Relaxed structures: P-421m BaTe3(001) on F-43m InP(100)

1 cell of BaTe3(001) on 4 of InP(100), with [100] along [01-1]; the film is strained by +4.4% and +4.4% in the plane and −2.5% along its normal. The learned potential PET-MAD placed the film on the substrate, for up to three pairs of terminations. DFT then relaxed up to 6 Å on each side of the interface, with the rest of the substrate held and the rest of the film rigid, and the same atoms of each slab alone.

The interface (10 Ba, 32 In, 32 P and 30 Te atoms), relaxed in r2SCAN+rVV10:
104
Lattice="0 8.3241 0 -8.3241 0 0 0 0 60.48" pbc="T T F"
P -4.158 2.026 7.276
P -8.32 6.188 7.276
In -5.768 2.087 9.098
In -2.56 2.091 9.108
In -1.606 6.25 9.098
In -6.722 6.253 9.108
P -6.248 0.008 10.509
P -2.081 0.005 10.506
P -6.243 4.167 10.506
P -2.086 4.17 10.509
In -0.003 0.025 12.005
In -0.002 4.137 12.001
In -4.165 4.187 12.005
In -4.164 8.3 12.001
P -4.162 2.081 13.469
P 0 2.081 13.469
P -4.162 6.243 13.469
P 0 6.243 13.469
In -6.243 2.081 14.941
In -2.081 2.081 14.941
In -6.243 6.243 14.941
In -2.081 6.243 14.941
P -6.243 0 16.412
P -2.081 0 16.412
P -6.243 4.162 16.412
P -2.081 4.162 16.412
In -4.162 0 17.884
In 0 0 17.884
In -4.162 4.162 17.884
In 0 4.162 17.884
P -4.162 2.081 19.355
P 0 2.081 19.355
P -4.162 6.243 19.355
P 0 6.243 19.355
In -6.243 2.081 20.827
In -2.081 2.081 20.827
In -6.243 6.243 20.827
In -2.081 6.243 20.827
P -6.243 0 22.298
P -2.081 0 22.298
P -6.243 4.162 22.298
P -2.081 4.162 22.298
In -4.162 0 23.77
In 0 0 23.77
In -4.162 4.162 23.77
In 0 4.162 23.77
P -4.162 2.081 25.241
P 0 2.081 25.241
P -4.162 6.243 25.241
P 0 6.243 25.241
In -6.233 2.068 26.662
In -6.253 6.229 26.714
In -2.065 6.224 26.721
In -2.091 2.058 26.785
P -6.175 0.02 28.117
P -6.258 4.109 28.141
P -2.144 4.189 28.274
P -1.952 8.251 28.265
In -8.304 3.934 29.632
In -4.124 8.099 29.601
In -8.13 0.217 29.734
In -4.282 4.107 29.746
P -4.778 6.177 31.226
Te -7.331 6.22 31.307
Te -4.023 1.867 31.398
P -0.268 2.138 31.385
Te -7.024 2.832 33.168
Ba -5.758 7.955 33.926
Ba -1.923 3.189 33.959
Te -1.82 7.561 34.527
Te -3.523 5.888 35.964
Te -0.249 0.812 36.203
Te -4.311 1.781 36.245
Te -7.611 5.081 36.178
Te -6.02 3.419 37.781
Ba -1.856 3.419 38.299
Ba -6.016 7.581 38.298
Te -1.854 7.58 38.813
Te -0.219 0.892 40.452
Te -4.384 1.785 40.461
Te -7.654 5.055 40.46
Te -3.489 5.946 40.452
Te -6.02 3.419 42.096
Ba -1.856 3.419 42.613
Ba -6.016 7.581 42.612
Te -1.854 7.58 43.128
Te -0.219 0.892 44.767
Te -4.384 1.785 44.776
Te -7.654 5.055 44.775
Te -3.489 5.946 44.767
Te -6.02 3.419 46.411
Ba -1.856 3.419 46.928
Ba -6.016 7.581 46.927
Te -1.854 7.58 47.443
Te -0.183 0.942 49.019
Te -3.545 5.904 49.016
Te -4.317 1.728 49.129
Te -7.719 5.129 49.122
Te -6.003 3.443 50.569
Ba -1.86 3.467 51.314
Ba -6.034 7.615 51.314
Te -1.879 7.584 51.635
Te -0.286 0.871 53.276
Te -3.479 5.998 53.29

The strained slab of P-421m BaTe3(001) alone (10 Ba and 30 Te atoms), relaxed in r2SCAN+rVV10:
40
Lattice="0 8.3241 0 -8.3241 0 0 0 0 34.56" pbc="T T F"
Te -3.987 1.762 6.601
Te -7.229 5.004 6.603
Te -5.649 3.341 8.189
Ba -1.479 3.427 8.497
Ba -5.578 7.53 8.496
Te -1.675 7.329 9.224
Te -8.268 0.734 10.571
Te -3.288 5.713 10.792
Te -4.093 1.608 10.87
Te -7.391 4.906 10.867
Te -5.765 3.237 12.444
Ba -1.601 3.237 12.961
Ba -5.761 7.398 12.96
Te -1.598 7.398 13.476
Te -8.288 0.71 15.115
Te -4.128 1.602 15.124
Te -7.398 4.872 15.123
Te -3.234 5.764 15.114
Te -5.765 3.237 16.759
Ba -1.601 3.237 17.276
Ba -5.761 7.398 17.275
Te -1.598 7.398 17.791
Te -8.288 0.71 19.43
Te -4.128 1.602 19.439
Te -7.398 4.872 19.438
Te -3.234 5.764 19.429
Te -5.765 3.237 21.073
Ba -1.601 3.237 21.591
Ba -5.761 7.398 21.59
Te -1.598 7.398 22.105
Te -8.252 0.76 23.682
Te -3.29 5.722 23.678
Te -4.062 1.545 23.792
Te -7.463 4.947 23.785
Te -5.747 3.26 25.231
Ba -1.605 3.285 25.977
Ba -5.778 7.433 25.976
Te -1.623 7.402 26.298
Te -0.03 0.689 27.939
Te -3.224 5.816 27.952

The interface (10 Ba, 32 In, 32 P and 30 Te atoms), relaxed in r2SCAN+rVV10:
104
Lattice="0 8.3241 0 -8.3241 0 0 0 0 60.48" pbc="T T F"
In -0.001 0.005 7.896
In -4.163 4.167 7.896
P -4.161 1.784 8.101
P 0.001 2.387 8.103
P -8.323 5.946 8.101
P -4.161 6.549 8.103
In -6.242 2.08 9.656
In -2.084 2.08 9.657
In -6.247 6.242 9.657
In -2.08 6.242 9.656
P -6.236 4.16 11.145
P -2.088 4.161 11.144
P -6.25 8.323 11.144
P -2.074 8.322 11.145
In -4.162 0 12.608
In 0 0 12.608
In -4.162 4.162 12.608
In 0 4.162 12.608
P -4.162 2.081 14.08
P 0 2.081 14.08
P -4.162 6.243 14.08
P 0 6.243 14.08
In -6.243 2.081 15.551
In -2.081 2.081 15.551
In -6.243 6.243 15.551
In -2.081 6.243 15.551
P -6.243 0 17.023
P -2.081 0 17.023
P -6.243 4.162 17.023
P -2.081 4.162 17.023
In -4.162 0 18.494
In 0 0 18.494
In -4.162 4.162 18.494
In 0 4.162 18.494
P -4.162 2.081 19.966
P 0 2.081 19.966
P -4.162 6.243 19.966
P 0 6.243 19.966
In -6.243 2.081 21.437
In -2.081 2.081 21.437
In -6.243 6.243 21.437
In -2.081 6.243 21.437
P -6.243 0 22.909
P -2.081 0 22.909
P -6.243 4.162 22.909
P -2.081 4.162 22.909
In -4.162 0 24.38
In 0 0 24.38
In -4.162 4.162 24.38
In 0 4.162 24.38
P -8.28 2.077 25.833
P -4.239 6.263 25.824
P -4.049 2.055 25.855
P -0.021 6.245 25.918
In -6.164 2.008 27.254
In -2.194 6.229 27.301
In -1.959 1.876 27.378
In -6.232 6.555 27.404
P -6.243 4.242 28.557
P -2.202 4.044 28.697
P -6.62 0.207 28.945
P -2.312 8.165 28.985
In -0.04 4.513 30.083
In -4.489 0.5 30.24
Te -4.312 3.828 30.165
Te -0.94 7.143 30.848
Te -7.447 4.221 32.58
Te -3.723 1.038 32.91
Ba -7.545 0.892 33.405
Ba -2.589 4.794 33.5
Te -4.799 7.405 34.601
Te -5.439 3.484 35.51
Te -1.394 2.434 35.605
Te -0.504 6.771 35.597
Te -7.068 5.136 37.112
Ba -7.064 0.973 37.629
Ba -2.904 5.136 37.63
Te -2.901 0.973 38.144
Te -1.267 2.609 39.784
Te -5.432 3.501 39.793
Te -0.378 6.771 39.792
Te -4.537 7.663 39.783
Te -7.068 5.136 41.427
Ba -7.064 0.973 41.944
Ba -2.904 5.136 41.945
Te -2.901 0.973 42.459
Te -1.267 2.609 44.098
Te -5.432 3.501 44.108
Te -0.378 6.771 44.106
Te -4.537 7.663 44.098
Te -7.068 5.136 45.742
Ba -7.064 0.973 46.259
Ba -2.904 5.136 46.26
Te -2.901 0.973 46.774
Te -4.593 7.621 48.347
Te -1.231 2.659 48.351
Te -5.365 3.444 48.46
Te -0.443 6.846 48.454
Te -7.05 5.16 49.9
Ba -7.081 1.008 50.645
Ba -2.908 5.184 50.645
Te -2.926 0.977 50.967
Te -1.334 2.588 52.607
Te -4.527 7.715 52.621
